Relaxed structures: Hf2CN4

Films of Hf2CN4 with (10-11) faces were cut to different thicknesses. Each has the bulk's composition, and bare surfaces. Indices refer to the conventional cell of the ordered crystal (P-3m1). The in-plane lattice was held at the bulk's, and all atoms relaxed.

Hf2CN4 (P-3m1), relaxed in r2SCAN+D3(BJ)-ATM (our DFT code):
{"group": "P-3m1", "cell": {"a": 3.508, "c": 8.03}, "sites": [["C", "1a", 0, 0, 0], ["Hf", "2d", "1/3", "2/3", 0.6644], ["N", "2c", 0, 0, 0.1526], ["N", "2d", "1/3", "2/3", 0.3943]]}

Hf2CN4 (P-3m1), relaxed in vdW-DF-C09 (SIESTA):
{"group": "P-3m1", "cell": {"a": 3.502, "c": 8.026}, "sites": [["C", "1a", 0, 0, 0], ["Hf", "2d", "1/3", "2/3", 0.6649], ["N", "2c", 0, 0, 0.1567], ["N", "2d", "1/3", "2/3", 0.3947]]}

The (10-11) surface of Hf2CN4 (P-3m1), 5.7 Å film, relaxed in HSE06 (our DFT code):
14
Lattice="3.5213 0 0 -1.7606 8.577 0 0 0 17.3804" pbc="T T F"
N 0 5.518 6.468
C 1.761 1.023 7.123
N 1.761 2.256 7.065
Hf 1.761 6.423 7.125
N 0 8.384 7.24
Hf 0 3.816 7.58
N 1.761 4.664 8.305
N 1.761 7.151 9.075
Hf 0 7.998 9.8
N 0 3.43 10.14
N 0 0.981 10.315
C 0 2.214 10.258
Hf 1.761 5.391 10.256
N 0 6.296 10.912

The (10-11) surface of Hf2CN4 (P-3m1), 5.7 Å film, relaxed in PBEsol (our DFT code):
14
Lattice="3.5027 0 0 -1.7514 8.5521 0 0 0 17.3804" pbc="T T F"
N 0 5.497 6.466
C 1.751 1.003 7.147
N 1.751 2.245 7.1
Hf 1.751 6.409 7.127
N 0 8.325 7.253
Hf 0 3.804 7.591
N 1.751 4.655 8.308
N 1.751 7.125 9.073
Hf 0 7.976 9.79
N 0 3.455 10.128
C 0 2.225 10.233
N 0 0.983 10.28
Hf 1.751 5.371 10.254
N 0 6.283 10.914

The (10-11) surface of Hf2CN4 (P-3m1), 5.7 Å film, relaxed in r2SCAN (our DFT code):
14
Lattice="3.5147 0 0 -1.7573 8.5973 0 0 0 17.3804" pbc="T T F"
N 0 5.516 6.465
C 1.757 1.016 7.134
N 1.757 2.253 7.095
Hf 1.757 6.43 7.119
N 0 8.39 7.232
Hf 0 3.819 7.594
N 1.757 4.677 8.313
N 1.757 7.165 9.067
Hf 0 8.023 9.787
N 0 3.452 10.148
C 0 2.229 10.246
N 0 0.992 10.285
Hf 1.757 5.412 10.261
N 0 6.326 10.915

The (10-11) surface of Hf2CN4 (P-3m1), 5.7 Å film, relaxed in r2SCAN+D3(BJ)-ATM (our DFT code):
14
Lattice="3.5075 0 0 -1.7538 8.5851 0 0 0 17.3804" pbc="T T F"
N 0 5.507 6.462
C 1.754 1.009 7.13
N 1.754 2.246 7.097
Hf 1.754 6.425 7.118
N 0 8.371 7.223
Hf 0 3.813 7.59
N 1.754 4.67 8.313
N 1.754 7.156 9.067
Hf 0 8.012 9.79
N 0 3.454 10.157
N 0 0.994 10.284
C 0 2.231 10.25
Hf 1.754 5.401 10.262
N 0 6.318 10.919

The (10-11) surface of Hf2CN4 (P-3m1), 5.7 Å film, relaxed in vdW-DF-C09 (SIESTA):
14
Lattice="3.5023 0 0 -1.7512 8.58 0 0 0 17.3804" pbc="T T F"
N 0 5.501 6.453
N 1.751 2.269 7.116
Hf 1.751 6.424 7.116
C 1.751 0.998 7.154
N 0 8.319 7.249
Hf 0 3.814 7.598
N 1.751 4.674 8.314
N 1.751 7.144 9.067
Hf 0 8.005 9.782
N 0 3.499 10.132
C 0 2.24 10.227
N 0 0.97 10.264
Hf 1.751 5.395 10.264
N 0 6.317 10.927

The (10-11) surface of Hf2CN4 (P-3m1), 8.5 Å film, relaxed in HSE06 (our DFT code):
21
Lattice="3.5213 0 0 -1.7606 8.577 0 0 0 20.2166" pbc="T T F"
N 0 5.532 6.489
N 1.761 2.166 6.989
C 1.761 0.95 7.185
Hf 1.761 6.39 7.228
N 0 8.328 7.431
Hf 0 3.76 7.471
N 1.761 4.547 8.247
N 1.761 6.955 9.241
Hf 0 7.831 9.937
N 0 3.37 9.988
C 0 2.158 10.108
N 0 0.946 10.228
Hf 1.761 5.062 10.279
N 0 5.939 10.976
N 0 8.347 11.97
Hf 0 0.557 12.746
N 1.761 4.565 12.786
C 1.761 3.366 13.032
Hf 0 6.503 12.989
N 1.761 2.151 13.227
N 1.761 7.361 13.728

The (10-11) surface of Hf2CN4 (P-3m1), 8.5 Å film, relaxed in PBEsol (our DFT code):
21
Lattice="3.5027 0 0 -1.7514 8.5521 0 0 0 20.2166" pbc="T T F"
N 0 5.488 6.501
N 1.751 2.146 7.033
C 1.751 0.919 7.212
Hf 1.751 6.355 7.242
N 0 8.257 7.445
Hf 0 3.728 7.5
N 1.751 4.518 8.272
N 1.751 6.921 9.24
Hf 0 7.809 9.921
N 0 3.379 10.027
C 0 2.152 10.108
N 0 0.925 10.189
Hf 1.751 5.047 10.295
N 0 5.935 10.977
N 0 8.338 11.944
Hf 0 0.576 12.717
N 1.751 4.599 12.771
C 1.751 3.385 13.004
Hf 0 6.501 12.975
N 1.751 2.158 13.184
N 1.751 7.368 13.715

The (10-11) surface of Hf2CN4 (P-3m1), 8.5 Å film, relaxed in r2SCAN (our DFT code):
21
Lattice="3.5147 0 0 -1.7573 8.5973 0 0 0 20.2166" pbc="T T F"
N 0 5.507 6.495
N 1.757 2.149 7.022
C 1.757 0.926 7.194
Hf 1.757 6.377 7.23
N 0 8.315 7.419
Hf 0 3.744 7.495
N 1.757 4.538 8.271
N 1.757 6.958 9.234
Hf 0 7.85 9.917
N 0 3.385 10.047
C 0 2.163 10.108
N 0 0.942 10.17
Hf 1.757 5.074 10.3
N 0 5.966 10.983
N 0 8.386 11.946
Hf 0 0.583 12.721
N 1.757 4.609 12.797
C 1.757 3.401 13.022
Hf 0 6.547 12.987
N 1.757 2.177 13.195
N 1.757 7.417 13.722

The (10-11) surface of Hf2CN4 (P-3m1), 8.5 Å film, relaxed in r2SCAN+D3(BJ)-ATM (our DFT code):
21
Lattice="3.5075 0 0 -1.7538 8.5851 0 0 0 20.2166" pbc="T T F"
N 0 5.486 6.496
N 1.754 2.136 7.028
C 1.754 0.912 7.194
Hf 1.754 6.361 7.232
N 0 8.288 7.413
Hf 0 3.728 7.501
N 1.754 4.522 8.279
N 1.754 6.943 9.232
Hf 0 7.84 9.912
N 0 0.938 10.147
C 0 2.16 10.108
N 0 3.382 10.07
Hf 1.754 5.065 10.304
N 0 5.963 10.984
N 0 8.384 11.938
Hf 0 0.592 12.715
N 1.754 4.618 12.804
C 1.754 3.408 13.023
Hf 0 6.545 12.985
N 1.754 2.185 13.189
N 1.754 7.419 13.72

The (10-11) surface of Hf2CN4 (P-3m1), 8.5 Å film, relaxed in vdW-DF-C09 (SIESTA):
21
Lattice="3.5023 0 0 -1.7512 8.58 0 0 0 20.2166" pbc="T T F"
N 0 5.434 6.503
N 1.751 2.13 7.045
C 1.751 0.872 7.203
Hf 1.751 6.319 7.239
N 0 8.205 7.414
Hf 0 3.69 7.53
N 1.751 4.485 8.31
N 1.751 6.916 9.227
Hf 0 7.836 9.887
N 0 0.903 10.077
C 0 2.159 10.108
N 0 3.415 10.14
Hf 1.751 5.062 10.329
N 0 5.982 10.99
N 0 8.412 11.907
Hf 0 0.628 12.687
N 1.751 4.692 12.803
C 1.751 3.446 13.014
Hf 0 6.579 12.978
N 1.751 2.188 13.172
N 1.751 7.464 13.714

The (10-11) surface of Hf2CN4 (P-3m1), 11.3 Å film, relaxed in HSE06 (our DFT code):
28
Lattice="3.5213 0 0 -1.7606 8.577 0 0 0 23.0528" pbc="T T F"
N 0 5.542 6.472
N 1.761 2.147 6.957
C 1.761 0.932 7.173
Hf 1.761 6.397 7.225
Hf 0 3.742 7.419
N 0 8.314 7.432
N 1.761 4.53 8.196
N 1.761 6.929 9.264
N 0 3.272 9.893
Hf 0 7.757 10.032
C 0 2.079 10.137
Hf 1.761 4.994 10.217
N 0 0.885 10.388
N 0 5.826 10.949
N 0 8.147 12.104
N 1.761 4.51 12.664
Hf 0 0.401 12.835
C 1.761 3.317 12.916
Hf 0 6.216 13.021
N 1.761 2.124 13.16
N 1.761 7.044 13.788
N 0 0.865 14.857
Hf 1.761 1.654 15.634
N 0 5.659 15.621
Hf 1.761 7.576 15.828
C 0 4.463 15.88
N 0 3.249 16.096
N 0 8.431 16.58

The (10-11) surface of Hf2CN4 (P-3m1), 11.3 Å film, relaxed in PBEsol (our DFT code):
28
Lattice="3.5027 0 0 -1.7514 8.5521 0 0 0 23.0528" pbc="T T F"
N 0 5.498 6.495
N 1.751 2.12 7.013
C 1.751 0.897 7.226
Hf 1.751 6.356 7.253
Hf 0 3.707 7.455
N 0 8.241 7.486
N 1.751 4.495 8.228
N 1.751 6.882 9.279
N 0 3.274 9.927
Hf 0 7.723 10.028
C 0 2.064 10.141
Hf 1.751 4.966 10.244
N 0 0.854 10.363
N 0 5.804 10.967
N 0 8.128 12.086
N 1.751 4.526 12.69
Hf 0 0.414 12.809
C 1.751 3.316 12.912
Hf 0 6.208 13.025
N 1.751 2.106 13.126
N 1.751 7.05 13.774
N 0 0.884 14.825
Hf 1.751 1.673 15.598
N 0 5.691 15.567
C 0 4.483 15.827
Hf 1.751 7.576 15.799
N 0 3.26 16.04
N 0 8.434 16.558

The (10-11) surface of Hf2CN4 (P-3m1), 11.3 Å film, relaxed in r2SCAN (our DFT code):
28
Lattice="3.5147 0 0 -1.7573 8.5973 0 0 0 23.0528" pbc="T T F"
N 0 5.518 6.482
N 1.757 2.125 6.998
C 1.757 0.904 7.201
Hf 1.757 6.38 7.234
Hf 0 3.723 7.446
N 0 8.298 7.448
N 1.757 4.518 8.221
N 1.757 6.919 9.267
N 0 3.278 9.937
Hf 0 7.763 10.021
C 0 2.073 10.139
Hf 1.757 4.994 10.241
N 0 0.867 10.348
N 0 5.835 10.965
N 0 8.171 12.088
N 1.757 4.541 12.704
Hf 0 0.415 12.812
C 1.757 3.336 12.914
Hf 0 6.242 13.032
N 1.757 2.13 13.116
N 1.757 7.086 13.785
N 0 0.89 14.832
Hf 1.757 1.686 15.607
N 0 5.708 15.605
Hf 1.757 7.625 15.818
C 0 4.504 15.852
N 0 3.284 16.055
N 0 8.488 16.571

The (10-11) surface of Hf2CN4 (P-3m1), 11.3 Å film, relaxed in r2SCAN+D3(BJ)-ATM (our DFT code):
28
Lattice="3.5075 0 0 -1.7538 8.5851 0 0 0 23.0528" pbc="T T F"
N 0 5.498 6.486
N 1.754 2.111 7.01
C 1.754 0.89 7.209
Hf 1.754 6.363 7.24
Hf 0 3.708 7.454
N 0 8.272 7.453
N 1.754 4.502 8.23
N 1.754 6.901 9.27
N 0 3.273 9.955
Hf 0 7.749 10.021
C 0 2.066 10.142
Hf 1.754 4.981 10.248
N 0 0.859 10.338
N 0 5.825 10.97
N 0 8.161 12.083
N 1.754 4.542 12.715
Hf 0 0.419 12.804
C 1.754 3.334 12.91
Hf 0 6.237 13.032
N 1.754 2.127 13.098
N 1.754 7.084 13.783
N 0 0.898 14.823
Hf 1.754 1.693 15.598
N 0 5.714 15.6
C 0 4.51 15.843
Hf 1.754 7.622 15.813
N 0 3.29 16.043
N 0 8.488 16.566

The (10-11) surface of Hf2CN4 (P-3m1), 11.3 Å film, relaxed in vdW-DF-C09 (SIESTA):
28
Lattice="3.5023 0 0 -1.7512 8.58 0 0 0 23.0528" pbc="T T F"
N 0 5.45 6.496
N 1.751 2.099 7.042
C 1.751 0.847 7.249
Hf 1.751 6.319 7.256
Hf 0 3.669 7.484
N 0 8.188 7.497
N 1.751 4.464 8.256
N 1.751 6.858 9.277
N 0 3.294 9.989
Hf 0 7.726 10.009
C 0 2.049 10.14
N 0 0.804 10.299
Hf 1.751 4.959 10.274
N 0 5.814 10.989
N 0 8.163 12.063
Hf 0 0.438 12.779
N 1.751 4.594 12.753
C 1.751 3.349 12.913
Hf 0 6.252 13.044
N 1.751 2.103 13.064
N 1.751 7.119 13.776
N 0 0.933 14.797
Hf 1.751 1.729 15.569
N 0 5.789 15.556
C 0 4.551 15.804
Hf 1.751 7.658 15.797
N 0 3.299 16.011
N 0 8.527 16.557

The (10-11) surface of Hf2CN4 (P-3m1), 14.2 Å film, relaxed in HSE06 (our DFT code):
35
Lattice="3.5213 0 0 -1.7606 8.577 0 0 0 25.889" pbc="T T F"
N 0 5.533 6.463
N 1.761 2.132 6.935
C 1.761 0.919 7.158
Hf 1.761 6.387 7.218
Hf 0 3.725 7.398
N 0 8.302 7.424
N 1.761 4.514 8.177
N 1.761 6.913 9.262
N 0 3.235 9.861
Hf 0 7.734 10.042
C 0 2.047 10.138
Hf 1.761 4.954 10.194
N 0 0.861 10.42
N 0 5.79 10.923
N 0 8.107 12.126
N 1.761 4.409 12.608
Hf 0 0.327 12.906
C 1.761 3.237 12.945
Hf 0 6.147 12.983
N 1.761 2.065 13.281
N 1.761 6.944 13.763
N 0 0.685 14.966
N 0 5.613 15.469
Hf 1.761 1.52 15.695
C 0 4.427 15.751
Hf 1.761 7.317 15.847
N 0 3.24 16.028
N 0 8.139 16.627
N 1.761 1.961 17.712
Hf 0 2.75 18.491
N 1.761 6.75 18.465
Hf 1.761 0.087 18.671
C 1.761 5.556 18.731
N 1.761 4.343 18.954
N 0 0.942 19.426

The (10-11) surface of Hf2CN4 (P-3m1), 14.2 Å film, relaxed in PBEsol (our DFT code):
35
Lattice="3.5027 0 0 -1.7514 8.5521 0 0 0 25.889" pbc="T T F"
N 0 5.493 6.493
N 1.751 2.107 6.998
C 1.751 0.885 7.222
Hf 1.751 6.349 7.255
Hf 0 3.692 7.439
N 0 8.231 7.489
N 1.751 4.48 8.213
N 1.751 6.866 9.285
N 0 3.232 9.898
Hf 0 7.699 10.049
C 0 2.029 10.154
Hf 1.751 4.924 10.225
N 0 0.827 10.416
N 0 5.763 10.945
N 0 8.077 12.122
N 1.751 4.417 12.631
Hf 0 0.328 12.896
C 1.751 3.228 12.945
Hf 0 6.128 12.993
N 1.751 2.039 13.258
N 1.751 6.931 13.767
N 0 0.692 14.944
N 0 5.629 15.473
Hf 1.751 1.532 15.664
C 0 4.427 15.735
Hf 1.751 7.309 15.84
N 0 3.224 15.991
N 0 8.142 16.604
N 1.751 1.976 17.676
Hf 0 2.764 18.45
N 1.751 6.777 18.4
Hf 1.751 0.107 18.634
C 1.751 5.571 18.667
N 1.751 4.349 18.891
N 0 0.963 19.396

The (10-11) surface of Hf2CN4 (P-3m1), 14.2 Å film, relaxed in r2SCAN (our DFT code):
35
Lattice="3.5147 0 0 -1.7573 8.5973 0 0 0 25.889" pbc="T T F"
N 0 5.513 6.475
N 1.757 2.112 6.979
C 1.757 0.893 7.192
Hf 1.757 6.374 7.232
Hf 0 3.708 7.426
N 0 8.289 7.449
N 1.757 4.503 8.201
N 1.757 6.904 9.27
N 0 3.237 9.901
Hf 0 7.739 10.037
C 0 2.038 10.145
Hf 1.757 4.951 10.218
N 0 0.84 10.395
N 0 5.794 10.939
N 0 8.12 12.119
N 1.757 4.43 12.641
Hf 0 0.328 12.894
C 1.757 3.245 12.945
Hf 0 6.162 12.995
N 1.757 2.06 13.248
N 1.757 6.968 13.77
N 0 0.696 14.95
N 0 5.65 15.494
Hf 1.757 1.539 15.671
C 0 4.452 15.744
Hf 1.757 7.349 15.852
N 0 3.253 15.988
N 0 8.184 16.619
N 1.757 1.987 17.688
N 1.757 6.798 18.44
Hf 0 2.782 18.463
Hf 1.757 0.116 18.657
C 1.757 5.597 18.697
N 1.757 4.378 18.91
N 0 0.977 19.414

The (10-11) surface of Hf2CN4 (P-3m1), 14.2 Å film, relaxed in r2SCAN+D3(BJ)-ATM (our DFT code):
35
Lattice="3.5075 0 0 -1.7538 8.5851 0 0 0 25.889" pbc="T T F"
N 0 5.496 6.482
N 1.754 2.099 6.993
C 1.754 0.881 7.205
Hf 1.754 6.359 7.241
Hf 0 3.695 7.436
N 0 8.264 7.459
N 1.754 4.488 8.212
N 1.754 6.886 9.276
N 0 3.231 9.92
Hf 0 7.723 10.041
C 0 2.03 10.153
Hf 1.754 4.937 10.228
N 0 0.83 10.391
N 0 5.782 10.946
N 0 8.106 12.119
N 1.754 4.428 12.653
Hf 0 0.329 12.891
C 1.754 3.24 12.945
Hf 0 6.152 12.998
N 1.754 2.053 13.236
N 1.754 6.96 13.77
N 0 0.699 14.943
N 0 5.65 15.498
Hf 1.754 1.543 15.661
C 0 4.451 15.736
Hf 1.754 7.342 15.848
N 0 3.25 15.969
N 0 8.18 16.613
N 1.754 1.992 17.677
N 1.754 6.801 18.43
Hf 0 2.786 18.453
Hf 1.754 0.122 18.648
C 1.754 5.6 18.684
N 1.754 4.381 18.896
N 0 0.985 19.407

The (10-11) surface of Hf2CN4 (P-3m1), 14.2 Å film, relaxed in vdW-DF-C09 (SIESTA):
35
Lattice="3.5023 0 0 -1.7512 8.58 0 0 0 25.889" pbc="T T F"
N 0 5.448 6.496
N 1.751 2.085 7.029
C 1.751 0.836 7.256
Hf 1.751 6.312 7.262
Hf 0 3.653 7.468
N 0 8.181 7.521
N 1.751 4.448 8.24
N 1.751 6.836 9.289
N 0 3.24 9.95
Hf 0 7.692 10.037
C 0 2.002 10.161
Hf 1.751 4.907 10.257
N 0 0.767 10.377
N 0 5.76 10.967
N 0 8.089 12.109
N 1.751 4.466 12.684
Hf 0 0.329 12.874
C 1.751 3.238 12.945
Hf 0 6.148 13.015
N 1.751 2.01 13.205
N 1.751 6.968 13.78
N 0 0.717 14.922
N 0 5.71 15.512
Hf 1.751 1.57 15.632
C 0 4.474 15.728
N 0 3.236 15.939
Hf 1.751 7.365 15.852
N 0 8.221 16.6
N 1.751 2.029 17.649
Hf 0 2.824 18.421
N 1.751 6.876 18.368
Hf 1.751 0.164 18.627
C 1.751 5.641 18.633
N 1.751 4.392 18.86
N 0 1.029 19.393
